Na2LiSbO4 (P-6m2)

The formula and the starting structure were drawn at random, so another structure may well be more stable.

We optimised the atoms and lattice with plane-wave PBEsol in Quantum ESPRESSO, keeping the symmetry. For comparison we relaxed it with the machine-learned potential MACE-MPA-0.

Computing times, on virtual CPUs of a shared server
Method | k-points | One run
PBEsol (Quantum ESPRESSO) | 8×8×3 | 98 s on 1 CPU
MACE-MPA-0 | n/a | under 1 s on 1 CPU
One run is the wall time to compute the 8-atom cell from scratch, at fixed geometry with those k-points, plus any analysis of its bands, orbitals and charges, which differs between methods.

Hexagonal, P-6m2 (No. 187), with a = 3.611 Å, c = 9.247 Å
Li 1f (2/3, 1/3, 1/2)
O 1a (0, 0, 0), 2i (2/3, 1/3, 0.202), 1d (1/3, 2/3, 1/2)
Na 2g (0, 0, 0.319)
Sb 1e (2/3, 1/3, 0)

Sb has 5 O at 1.87 to 2.08 Å.

Formation energy (eV/atom): PBEsol gives −1.320, MACE-MPA-0 gives −1.460
Volume per atom (Å³): PBEsol gives 13.05, MACE-MPA-0 gives 13.42
Bulk modulus (GPa): MACE-MPA-0 gives 61
Highest TO phonon at Γ (cm⁻¹): PBEsol gives 781, MACE-MPA-0 gives 790

It has no band gap in PBEsol.

At 0 K, MACE-MPA-0 finds no imaginary vibration in a supercell of 32 atoms.